Relaxed point defects in SrGd2O4 (Pnma)

Each is one defect in a periodic cell, named by the atoms that it adds and removes. Nearby atoms may have rearranged, and its site needn't be the most stable one. Unless it was free, the lattice is the bulk crystal's, which may come from another functional.

One interstitial O atom (Gd24O49Sr12), relaxed in r2SCAN with the lattice free:
85
Lattice="10.2101 0 -0.0152 10.2101 10.4172 -0.0152 20.4024 0 12.0309" pbc="T T T"
O 3.793 2.601 0.26
O 14.002 6.072 0.253
O 14.002 9.548 0.253
O 10.954 2.601 0.922
O 10.952 6.073 0.942
O 21.162 9.546 0.927
Gd 9.391 0.869 1.349
Gd 9.391 4.334 1.349
Gd 5.884 2.601 1.365
Gd 16.081 6.075 1.377
Gd 19.584 7.81 1.354
Gd 16.081 9.544 1.377
Sr 12.766 0.871 1.789
Sr 12.766 4.332 1.789
Sr 12.767 7.81 1.796
O 8.037 2.601 2.178
O 18.243 6.063 2.164
O 18.243 9.556 2.164
O 15.438 0.875 2.606
O 15.438 4.327 2.606
O 15.44 7.81 2.621
O 10.385 0.879 3.381
O 10.385 4.324 3.381
O 20.57 7.81 3.39
O 13.132 2.601 3.839
O 13.157 6.077 3.842
O 23.367 9.542 3.827
Sr 17.879 0.865 4.227
Sr 17.879 4.338 4.227
Sr 17.881 7.81 4.332
Gd 21.211 6.058 4.629
Gd 21.211 9.562 4.629
Gd 14.486 0.87 4.667
Gd 10.992 2.601 4.673
Gd 14.486 4.333 4.667
Gd 24.703 7.81 4.672
O 16.061 2.601 5.086
O 16.033 6.039 5.073
O 26.243 9.581 5.057
O 19.197 6.005 5.713
O 19.197 9.615 5.713
O 19.109 2.601 5.762
O 21.745 4.327 6.245
O 21.735 7.81 6.245
O 11.535 0.876 6.26
O 14.532 0.884 6.982
O 24.742 4.319 6.966
O 24.704 7.81 6.99
O 27.661 7.81 6.988
Gd 19.638 0.863 7.341
Gd 19.638 4.339 7.341
Gd 29.947 7.81 7.309
Gd 16.125 2.601 7.373
Gd 26.24 6.023 7.376
Gd 26.24 9.597 7.376
Sr 22.935 2.601 7.8
Sr 22.913 6.066 7.818
Sr 22.913 9.554 7.818
O 17.476 0.851 8.171
O 27.686 4.351 8.156
O 27.701 7.81 8.468
O 20.293 2.601 8.602
O 30.534 6.075 8.576
O 30.534 9.545 8.576
O 25.41 2.601 9.451
O 25.374 6.07 9.47
O 35.585 9.55 9.455
O 22.576 0.864 9.893
O 22.576 4.338 9.893
O 32.781 7.81 9.885
Sr 28.031 2.601 10.239
Sr 28.03 6.027 10.319
Sr 28.03 9.592 10.319
Gd 24.721 0.871 10.713
Gd 21.211 2.601 10.681
Gd 24.721 4.332 10.713
Gd 31.421 6.078 10.686
Gd 34.932 7.81 10.705
Gd 31.421 9.542 10.686
O 29.843 0.862 11.071
O 29.843 4.34 11.071
O 29.846 7.81 11.086
O 26.82 0.867 11.812
O 26.82 4.335 11.812
O 37.028 7.81 11.806
